Relaxed point defects in Tb2Er3Si4 (P21/c)

Each is one defect in a periodic cell, named by the atoms that it adds and removes. Nearby atoms may have rearranged, and its site needn't be the most stable one. Unless it was free, the lattice is the bulk crystal's, which may come from another functional.

One Tb vacancy (Er18Si24Tb11, net moment 3 μB), relaxed in r2SCAN:
53
Lattice="-2.2905 -7.6433 6.9846 7.5894 -7.6433 0.1822 3.0085 0 14.1514" pbc="T T T"
Er 1.382 -2.461 1.763
Er 5.035 -6.244 1.881
Si 3.557 -4.031 2.741
Si 6.548 -8.647 2.803
Tb 3.914 -9.033 4.176
Si 6.125 -6.812 4.495
Si 1.774 -3.57 4.459
Er 7.847 -8.97 5.414
Er 3.934 -5.216 5.366
Si 2.394 -7.425 6.214
Si 5.491 -10.527 6.28
Tb 0.185 -5.177 6.476
Er 5.315 -7.637 7.157
Er 5.372 -15.184 7.323
Tb 2.816 -10.066 7.703
Tb 2.828 -2.468 7.713
Si 5.02 -12.248 7.937
Si 0.669 -7.891 7.898
Si 5.086 -4.764 8.02
Si 8.206 -7.876 8.118
Er 6.696 -10.089 8.947
Er 2.764 -6.245 8.881
Si 4.376 -8.569 9.788
Si 1.311 -3.944 9.763
Tb 6.626 -6.271 10.111
Er 4.274 -11.56 10.642
Er 4.138 -3.831 10.661
Tb 1.707 -9.044 11.209
Tb 9.309 -8.978 11.424
Si 3.913 -6.743 11.521
Si 7.149 -11.141 11.668
Er 5.526 -9.022 12.429
Er 1.593 -5.235 12.375
Si 3.241 -10.569 13.251
Si 0.141 -7.47 13.307
Si 3.227 -2.901 13.297
Si 7.681 -7.4 13.39
Tb 5.514 -12.863 13.625
Tb 5.473 -5.193 13.601
Er 3.01 -7.649 14.156
Tb 8.092 -10.103 14.827
Si 2.796 -4.747 15.016
Si 5.904 -7.862 15.093
Er 4.379 -10.094 15.905
Er 0.506 -6.28 15.899
Si 6.532 -11.717 16.839
Si 2.096 -8.565 16.79
Tb 4.334 -6.263 17.106
Er 1.867 -3.825 17.637
Si 4.76 -11.246 18.576
Si 1.653 -6.723 18.556
Er 3.225 -9.031 19.422
Er 6.923 -12.858 19.517

One Er vacancy (Er17Si24Tb12, net moment 4.5 μB), relaxed in r2SCAN:
53
Lattice="-2.2905 -7.6433 6.9846 7.5894 -7.6433 0.1822 3.0085 0 14.1514" pbc="T T T"
Er 1.304 -2.351 1.725
Er 5.185 -6.324 1.788
Si 3.528 -4.077 2.671
Si 6.622 -8.583 2.881
Er -1.145 -3.822 3.492
Tb 3.956 -9.001 4.225
Si 1.751 -3.623 4.384
Si 6.218 -6.729 4.518
Er 7.851 -9.034 5.438
Er 3.912 -5.201 5.386
Si 2.394 -7.42 6.237
Si 5.535 -10.553 6.31
Tb 0.124 -5.282 6.448
Er 5.312 -7.618 7.169
Tb 2.816 -10.095 7.685
Tb 2.814 -2.443 7.716
Si 5.071 -12.239 8.037
Si 0.739 -7.906 8.023
Si 5.108 -4.744 8.034
Si 8.199 -7.852 8.092
Er 2.798 -6.227 8.888
Er 6.693 -10.043 8.966
Si 1.246 -4.032 9.715
Si 4.374 -8.546 9.803
Tb -1.01 -6.291 9.832
Tb 6.658 -6.27 10.172
Er 4.141 -11.474 10.66
Er 4.166 -3.812 10.659
Tb 1.649 -9.016 11.146
Tb 9.317 -8.995 11.487
Si 3.934 -6.74 11.515
Si 7.062 -11.255 11.603
Er 5.509 -9.059 12.431
Er 1.614 -5.244 12.352
Si 0.108 -7.435 13.226
Si 3.199 -10.543 13.284
Si 7.569 -7.381 13.296
Si 3.237 -3.047 13.281
Tb 5.494 -12.844 13.602
Tb 5.491 -5.191 13.633
Er 2.995 -7.669 14.15
Tb 8.183 -10.005 14.87
Si 2.773 -4.734 15.008
Si 5.913 -7.866 15.081
Er 4.395 -10.086 15.932
Er 0.456 -6.253 15.88
Si 2.089 -8.557 16.8
Si 6.557 -11.663 16.934
Tb 4.351 -6.286 17.093
Si 1.686 -6.704 18.437
Si 4.779 -11.21 18.648
Er 3.122 -8.963 19.53
Er 7.004 -12.936 19.593

One Si vacancy (Er18Si23Tb12, net moment 4.6 μB), relaxed in r2SCAN:
53
Lattice="-2.2905 -7.6433 6.9846 7.5894 -7.6433 0.1822 3.0085 0 14.1514" pbc="T T T"
Er 1.361 -2.443 1.771
Er 5.063 -6.279 1.905
Si 3.518 -4.06 2.71
Si 6.672 -8.55 2.835
Er -1.142 -3.827 3.515
Tb 3.971 -9.024 4.238
Si 1.762 -3.596 4.451
Si 6.239 -6.724 4.552
Er 3.932 -5.229 5.382
Er 7.824 -9.024 5.46
Si 2.398 -7.43 6.224
Si 5.528 -10.542 6.333
Tb 0.199 -5.19 6.472
Er 5.305 -15.276 7.176
Er 5.323 -7.656 7.19
Tb 2.818 -10.093 7.695
Tb 2.863 -2.442 7.656
Si 0.61 -7.873 7.944
Si 5.115 -4.77 8.038
Si 5.099 -12.395 8.058
Si 8.208 -7.87 8.114
Er 2.822 -6.299 8.888
Er 6.72 -10.121 8.999
Si 1.333 -4.059 9.568
Si 4.384 -8.619 9.822
Tb -0.968 -6.266 9.924
Tb 6.632 -6.319 10.169
Er 4.06 -11.474 10.623
Er 4.132 -3.824 10.64
Tb 1.67 -9.013 11.185
Tb 9.298 -8.968 11.318
Si 3.921 -6.73 11.547
Er 1.503 -5.053 12.312
Er 5.573 -9.121 12.462
Si 0.092 -7.358 13.158
Si 3.231 -10.559 13.264
Si 3.185 -2.878 13.266
Si 7.687 -7.433 13.379
Tb 5.473 -5.202 13.613
Tb 5.443 -12.832 13.652
Er 2.989 -7.623 14.125
Tb 8.134 -10.041 14.975
Si 2.774 -4.725 14.992
Si 5.901 -7.861 15.09
Er 4.392 -10.093 15.907
Er 0.482 -6.236 15.851
Si 2.088 -8.556 16.752
Si 6.539 -11.685 16.931
Tb 4.325 -6.26 17.092
Si 1.653 -6.705 18.51
Si 4.762 -11.235 18.612
Er 3.224 -9.016 19.407
Er 6.936 -12.846 19.571
